Relaxed structures: amorphous Ge24Sb22Si6Te34.6S13.4

A learned potential made each cell by melting and quenching, and set its density. DFT then relaxed only the atoms.

A cell of the glass (Ge19S11Sb18Si5Te28), relaxed in r2SCAN-D3:
81
Lattice="13.6627 0 0 0 13.6627 0 0 0 13.6627" pbc="T T T"
S 6.052 4.199 0.34
Sb 8.782 1.418 0.35
Te 7.673 8.718 0.504
Sb 5.098 6.414 0.72
Sb 9.823 12.358 0.906
Sb 11.311 2.843 1.053
Te 2.465 5.406 1.17
Te 0.995 0.758 1.433
Te 9.827 5.174 1.646
Ge 13.187 10.863 1.608
Ge 7.64 10.997 1.806
Te 5.094 11.569 1.947
Sb 0.121 7.287 2.135
Te 1.706 9.596 2.362
Te 11.369 9.251 2.638
Sb 4.356 2.428 2.751
Ge 13.036 12.995 2.834
Te 7.622 1.695 3.032
Sb 1.42 2.794 3.376
Te 6.069 6.372 3.574
Sb 10.623 13.643 3.844
Sb 8.967 3.948 4.04
Te 11.668 2.646 4.069
Sb 5.271 10.062 4.422
Te 7.921 11.179 4.499
Ge 5.219 4.037 4.677
Ge 3.497 6.922 4.752
Te 4.386 0.639 4.937
Te 0.128 6.436 4.958
Te 0.698 12.43 5.079
Ge 11.491 9.912 5.197
S 3.286 4.763 5.662
Sb 9.253 8.469 5.71
Sb 1.809 1.287 5.848
Ge 11.756 12.357 5.936
Sb 0.056 8.957 6.255
Te 3.861 11.43 6.507
Ge 6.752 3.359 6.661
Te 10.376 5.91 6.688
Te 8.56 1.446 6.921
Te 5.186 7.824 6.917
Sb 7.81 5.555 7.78
Ge 7.328 12.757 7.782
Te 12.018 2.8 7.958
Si 9.666 9.458 8.106
Si 4.095 9.65 8.267
S 9.411 11.599 8.31
Ge 11.443 13.45 8.281
Te 4.811 2.957 8.448
Ge 3.755 5.664 8.484
Te 12.147 9.063 8.645
Te 0.948 5.803 8.905
Te 0.139 12.539 9.071
S 2.252 9.278 9.214
S 8.533 8.488 9.631
S 5.699 10.102 9.635
S 4.165 13.319 9.625
Si 0.042 3.661 9.689
Ge 10.305 2.978 9.977
Si 8.215 4.231 10.003
Ge 7.37 0.275 10.136
S 1.578 2.317 10.165
Ge 6.421 2.651 10.532
Sb 10.233 6.963 10.659
Si 5.048 11.77 10.792
Te 9.936 0.584 10.956
Te 4.585 6.618 11.082
Ge 0.39 0.501 11.178
Ge 2.718 8.774 11.48
Ge 2.816 13.472 11.507
Te 12.036 4.057 11.662
S 8.451 5.529 11.67
S 6.801 12.427 11.802
Ge 2.627 4.897 11.966
Sb 10.357 10.946 12.046
S 3.482 11.322 12.18
Ge 4.722 3.345 12.324
Te 13.59 8.235 12.358
Sb 13.214 11.003 12.568
Sb 10.4 8.333 13.24
Te 4.149 1.03 13.433

A cell of the glass (Ge20S11Sb18Si5Te28), relaxed in r2SCAN-D3:
82
Lattice="13.7092 0 0 0 13.7092 0 0 0 13.7092" pbc="T T T"
Te 1.15 9.65 0.097
Ge 3.944 9.72 0.104
Ge 12.806 13.339 0.223
Te 2.376 5.53 0.524
Te 7.337 10.32 0.588
Te 12.133 6.503 0.745
Ge 7.819 0.565 0.977
Te 4.821 2.093 1.186
Ge 1.314 2.633 1.207
Ge 10.765 8.698 1.376
Ge 3.743 13.41 1.528
Sb 6.7 6.397 1.839
Sb 11.204 2.986 1.867
Si 8.381 8.47 1.988
Te 1.197 13.553 2.133
Sb 4.908 8.538 2.557
Te 10.864 0.368 2.892
Te 0.023 3.722 3.331
Te 12.239 9.762 3.258
Ge 3.655 2.542 3.566
Sb 2.642 7.054 3.569
Sb 4.576 11.815 3.607
Sb 12.819 6.902 3.682
Sb 7.2 12.907 4.05
Te 9.889 6.501 4.169
Te 7.979 3.051 4.306
Ge 5.83 1.499 4.484
Ge 4.084 4.938 4.451
Sb 8.765 9.28 4.451
Sb 12.654 0.88 5.048
Sb 1.289 10.702 5.112
Sb 6.635 5.751 5.188
Sb 6.123 8.793 5.497
Te 11.59 3.292 6.002
Te 2.531 8.321 6.147
Te 3.337 12.384 6.105
Sb 2.778 1.903 6.422
Sb 10.937 12.651 6.432
Te 2.482 4.767 6.54
Sb 6.483 0.029 6.742
Ge 7.743 2.381 6.874
Ge 10.329 6.618 6.918
Te 13.066 6.703 6.892
S 10.133 8.876 7.447
Sb 13.418 11.415 7.438
Ge 10.037 2.3 7.824
Sb 6.204 4.396 7.797
Te 0.535 0.988 7.941
Ge 12.333 9.027 7.89
Te 6.104 8.141 8.422
S 10.779 0.284 8.512
Sb 8.331 6.04 8.848
Te 4.167 1.774 8.895
S 0.394 3.019 9.269
Te 2.475 10.164 9.677
S 5.531 11.925 9.713
Te 10.221 3.893 9.881
Si 2.371 3.114 10.046
S 7.481 1.239 10.275
S 2.698 5.214 10.325
Te 12.22 8.891 10.518
Te 9.027 11.372 10.527
Ge 3.345 12.635 10.528
Ge 6.814 9.415 10.804
Si 6.985 12.985 10.823
Ge 0.477 10.468 11.286
Ge 9.59 1.606 11.425
Te 0.034 13 11.367
Te 8.343 7.089 11.732
Te 4.283 8.088 11.762
S 2.775 2.445 12.048
S 5.587 4.436 12.196
Si 3.46 4.487 12.207
Ge 0.611 7.082 12.79
S 6.236 13.089 12.845
Ge 6.096 6.528 12.899
Si 9.351 11.252 13.041
Ge 4.057 12.205 13.043
Te 12.727 2.318 13.271
S 11.158 10.204 13.445
S 9.673 13.277 13.486
Te 8.633 2.948 13.652

A cell of the glass (Ge19S11Sb18Si5Te28), relaxed in r2SCAN-D3:
81
Lattice="13.6627 0 0 0 13.6627 0 0 0 13.6627" pbc="T T T"
Te 7.614 4.62 0.015
S 5.765 1.614 0.111
Ge 3.289 13.04 0.506
Si 7.724 2.179 0.711
Te 9.725 8.405 0.828
Ge 12.145 9.694 0.814
Te 10.453 12.673 0.824
Ge 13.651 7.64 0.853
Te 6.985 11.944 1.048
Ge 12.797 0.353 1.435
Sb 2.581 8.281 1.37
Te 0.937 11.932 1.359
Ge 5.139 9.889 1.508
Ge 5.3 0.269 1.988
Sb 13.131 3.478 2.02
Sb 4.04 4.062 1.999
Ge 0.114 5.984 2.658
Te 1.985 2.365 2.829
Ge 2.58 6.088 2.904
Ge 8.754 12.638 3.03
Te 8.105 1.709 3.156
Sb 9.197 9.321 3.432
Te 6.702 8.013 3.616
Ge 1.543 10.092 3.583
Te 9.419 4.804 3.745
Te 3.952 11.303 3.745
Si 12.506 13.643 3.865
Ge 11.697 3.445 4.334
S 11.845 11.648 4.438
Ge 10.462 7.195 4.499
Sb 13.11 7.226 4.909
S 0.749 13.509 4.876
S 11.207 1.329 4.981
Te 3.171 6.691 5.428
Te 5.389 3.385 5.613
Sb 5.367 9.68 5.594
Si 13.465 11.861 5.882
S 1.154 10.274 5.956
Te 7.3 11.63 5.984
Sb 12.865 4.797 6.319
Sb 7.511 5.682 6.27
Te 3.574 0.354 6.742
Sb 1.289 2.64 6.758
Ge 3.321 4.424 6.769
Te 9.623 7.694 7.01
Ge 10.437 11.923 7.284
Sb 6.101 1.274 7.607
Te 8.924 3.718 7.688
S 12.755 12.285 7.796
S 9.599 0.393 8.055
Sb 3.608 11.688 8.416
Sb 11.176 5.842 8.56
Ge 7.13 10.573 8.57
Te 6.055 6.594 8.742
Te 13.023 8.166 8.781
Te 1.052 3.142 9.485
Sb 3.489 4.667 9.481
Te 9.574 10.908 9.788
Te 5.802 12.562 9.872
Sb 5.347 2.552 10.077
Sb 7.528 4.486 10.125
Si 9.825 13.453 10.052
Sb 1.491 12.43 10.323
Ge 5.939 8.867 10.548
Te 3.182 8.212 10.624
Te 12.139 0.213 10.947
S 10.549 3.739 11.113
Te 9.732 7.405 11.146
Si 12.238 8.116 11.15
S 8.34 0.556 11.363
Te 2.465 0.718 12.058
S 12.387 9.989 12.137
Te 13.609 6.31 12.261
Sb 1.904 10.286 12.281
Ge 11.754 2.282 12.535
Te 3.314 4.536 12.898
Sb 10.345 5.305 12.999
Ge 3.833 7.103 12.964
Te 6.339 7.893 13.096
Ge 9.575 1.173 13.189
S 4.099 11.127 13.169

A cell of the glass (Ge20S11Sb18Si5Te28), relaxed in r2SCAN-D3:
82
Lattice="13.7092 0 0 0 13.7092 0 0 0 13.7092" pbc="T T T"
Te 11.706 3.525 0.161
Ge 1.697 8.097 0.27
Ge 11.63 0.775 0.416
Te 7.943 5.885 0.534
Sb 6.142 10.542 0.481
Ge 10.233 9.252 0.664
Ge 13.444 10.973 0.852
Te 3.526 6.548 1.177
Sb 8.436 13.664 1.238
Ge 13.382 5.084 1.766
Sb 5.783 12.972 2.08
S 0.745 9.058 2.213
Si 0.802 0.83 2.308
Te 11.227 6.856 2.349
Sb 5.968 8.416 2.493
S 12.494 0.921 3.017
Te 2.02 2.852 3.146
S 1.575 12.748 3.112
Te 11.569 10.897 3.226
Si 12.663 8.619 3.356
Te 4.005 9.959 3.922
Te 8.069 9.663 4.048
Sb 13.264 3.839 4.175
Ge 7.027 12.079 4.344
Te 9.145 13.702 4.407
Ge 13.335 12.768 4.455
S 8.479 6.19 4.655
S 4.891 6.296 4.665
S 6.591 3.368 4.87
Te 1.271 5.96 4.98
Si 6.664 5.436 5.415
Te 4.203 0.538 5.579
Ge 13.349 7.875 5.588
Sb 5.035 8.496 6.09
Ge 8.613 7.8 6.382
Si 5.359 2.599 6.465
Ge 6.329 12.993 6.651
Te 11.128 10.876 6.841
Te 1.919 11.549 6.807
Te 11.38 6.807 7.059
Ge 1.169 9.115 7.177
Sb 9.311 13.191 7.197
Te 11.003 1.726 7.26
S 3.061 7.951 7.496
Sb 3.776 4.36 7.614
Sb 1.195 3.07 7.706
Ge 8.818 3.942 7.682
Te 6.851 5.998 7.915
Sb 13.352 12.872 7.861
Te 6.076 10.785 8.167
Sb 6.98 1.907 8.442
Ge 4.043 0.447 9.104
Te 0.239 5.099 9.434
Ge 11.514 8.075 9.396
Sb 10.396 10.542 9.544
Te 1.371 0.952 9.608
Te 0.342 8.886 9.669
Ge 11.632 2.441 9.833
Te 4.697 3.009 9.943
Sb 4.01 10.513 10.209
Te 9.438 4.112 10.34
Sb 12.924 11.605 10.464
S 3.292 6.605 10.806
Te 7.741 8.617 10.909
Sb 7.627 13.133 10.943
Te 10.836 0.216 11.206
Sb 11.158 6.155 11.307
Si 1.603 5.605 11.569
Te 4.704 12.966 11.553
Ge 5.407 9.067 12.045
Ge 0.045 2.783 12.067
Ge 6.56 4.933 12.145
Ge 4.776 6.675 12.562
S 0.27 6.97 12.616
Sb 7.988 1.713 12.707
S 1.989 3.911 12.739
Ge 9.293 7.531 12.756
S 12.094 9.736 13.129
Te 2.424 10.405 13.174
Sb 8.661 11.398 13.158
Te 5.496 2.758 13.439
Te 0.679 0.48 13.479

A cell of the glass (Ge20S11Sb18Si5Te29), relaxed in r2SCAN-D3:
83
Lattice="13.7748 0 0 0 13.7748 0 0 0 13.7748" pbc="T T T"
Ge 4.961 9.617 0.116
Ge 2.365 6.96 0.231
Ge 5.702 0.948 0.366
Te 11.019 4.456 0.439
Ge 2.369 2.277 0.493
S 11.546 0.571 0.675
Si 12.498 2.479 0.729
Te 13.64 6.146 0.654
Ge 6.838 7.862 0.826
Te 2.382 13.319 0.895
Ge 7.72 3.908 1.073
Te 11.994 10.635 1.434
S 3.994 7 1.902
Sb 7.904 12.379 2.001
Te 5.201 3.21 2.097
S 4.126 10.443 2.22
Sb 13.251 13.312 2.185
Sb 10.29 7.543 2.628
Te 13.725 2.47 2.944
Sb 9.331 2.434 3.124
S 1.159 8.546 3.094
Si 3.307 8.645 3.133
Ge 10.238 11.56 3.166
Te 7.739 6.288 3.259
Sb 6.742 10.114 3.477
Ge 7.733 0.438 3.928
Ge 5.513 1.561 4.143
Sb 2.423 4.687 4.215
Sb 3.075 0.523 4.52
Te 11.832 5.753 4.486
Te 9.501 9.482 4.628
Ge 11.544 2.074 4.735
Te 11.754 13.072 4.719
Sb 8.936 4.455 5.082
Sb 0.806 6.959 5.061
Sb 4.746 5.964 5.404
Sb 3.507 8.576 5.753
Ge 6.208 11.332 5.837
Ge 2.174 2.656 6.031
Te 6.251 3.053 6.185
Te 8.338 12.899 6.192
Te 3.998 12.561 6.594
Ge 13.593 2.202 7.078
Ge 5.794 9.24 7.109
Te 7.44 7.18 7.161
Sb 12.17 9.052 7.404
Sb 11.123 6.288 7.586
Te 10.25 2.376 7.771
Sb 4.004 2.575 7.981
Te 13.637 4.838 8.063
Te 3.825 5.435 8.079
Sb 7.707 1.125 8.259
S 11.937 12.734 8.257
S 9.981 9.79 8.374
S 1.167 11.194 9.112
Te 1.12 1.128 9.245
S 1.491 7.857 9.19
Te 5.089 10.123 9.434
Si 10.593 11.53 9.425
Ge 6.171 6.359 9.472
Si 0.062 9.371 9.462
Si 13.598 12.782 9.612
Te 6.917 3.773 9.74
Te 8.654 12.888 10.252
Ge 3.562 8.022 10.391
Sb 11.04 2.085 10.493
Ge 12.453 4.438 10.468
Te 10.754 6.411 10.514
S 12.981 9.174 11.394
Ge 11.626 10.995 11.513
Sb 9.055 4.004 11.554
S 13.034 12.784 11.653
Sb 3.168 12.771 12.027
Te 4.02 1.79 12.091
Te 3.098 5.128 12.243
Ge 0.43 4.7 12.287
Te 2.575 9.344 12.702
Te 5.747 11.818 12.66
S 0.215 2.429 12.896
Te 6.46 5.82 12.971
Te 8.128 1.625 13.203
Te 9.235 8.523 13.402
Ge 9.973 11.136 13.43

A cell of the glass (Ge19S11Sb18Si5Te28), relaxed in r2SCAN-D3:
81
Lattice="13.6627 0 0 0 13.6627 0 0 0 13.6627" pbc="T T T"
Te 10.134 8.86 0.061
S 2.469 9.42 0.44
Sb 2.545 4.897 0.478
Ge 3.877 11.284 0.922
Te 9.63 4.715 1.116
Te 10.603 0.532 1.284
Sb 13.345 4.538 1.27
Ge 7.067 5.219 1.534
Ge 13.182 13.584 1.932
S 3.414 6.38 2.236
Sb 7.032 0.413 2.285
Ge 2.344 8.358 2.384
Te 4.213 0.496 2.589
Te 6.869 7.671 2.592
Sb 9.648 7.775 3.104
Te 13.487 7.912 3.323
Sb 6.852 11.249 3.274
Sb 11.677 11.576 3.422
Sb 10.898 2.33 3.575
Te 6.928 3.581 3.596
Sb 13.645 3.153 3.756
Ge 9.317 10.327 3.829
Sb 4.191 2.974 3.921
Te 3.702 9.459 4.259
Sb 1.992 11.586 4.841
Ge 13.351 10.119 4.926
Ge 0.701 5.57 4.983
Sb 10.945 13.636 5.306
Ge 6.865 6.2 5.476
Te 3.907 6.038 5.718
Te 6.97 12.451 5.895
Te 9.813 7.08 5.955
Te 13.487 0.412 6.422
Te 4.552 1.688 6.479
Sb 9.012 9.915 6.521
Ge 7.312 2.323 6.713
Te 6.453 8.612 6.814
S 13.121 6.118 6.889
S 10.12 3.379 7.093
S 1.523 3.61 7.224
Te 12.281 10.171 7.284
Ge 3.731 3.992 7.425
S 6.916 4.65 7.452
Te 2.715 11.425 7.506
Ge 5.387 11.001 7.718
Sb 2.974 7.252 8.103
Si 1.046 5.494 8.226
Ge 9.029 5.17 8.317
S 10.41 0.176 8.665
Si 12.524 0.503 8.746
Ge 11.849 7.879 8.778
Si 10.43 2.318 8.87
Ge 6.932 1.488 9.188
S 12.479 2.53 9.511
Te 7.344 12.592 9.714
Sb 4.017 5.029 9.831
Te 9.351 8.84 9.758
S 13.571 12.905 10.083
Te 4.626 1.766 10.301
Te 4.725 9.286 10.341
Ge 1.342 4.529 10.503
Te 8.726 2.983 10.593
Te 13.215 9.319 10.887
Ge 5.486 11.57 11.335
Sb 7.364 6.344 11.381
Te 11.798 5.604 11.464
Si 10.812 9.872 11.483
S 10.437 11.971 11.68
Si 12.332 12.99 11.871
Te 2.006 6.74 12.038
Te 3.32 12.677 12.28
Sb 11.579 1.798 12.49
Ge 9.669 6.398 12.769
Ge 13.126 7.45 12.924
Sb 5.57 8.001 12.854
Sb 5.714 4.623 13.038
Ge 4.838 1.482 13.147
S 6.941 0.495 13.473
Te 0.452 2.098 13.603
Te 6.536 10.735 13.605
Te 0.063 11.849 13.604
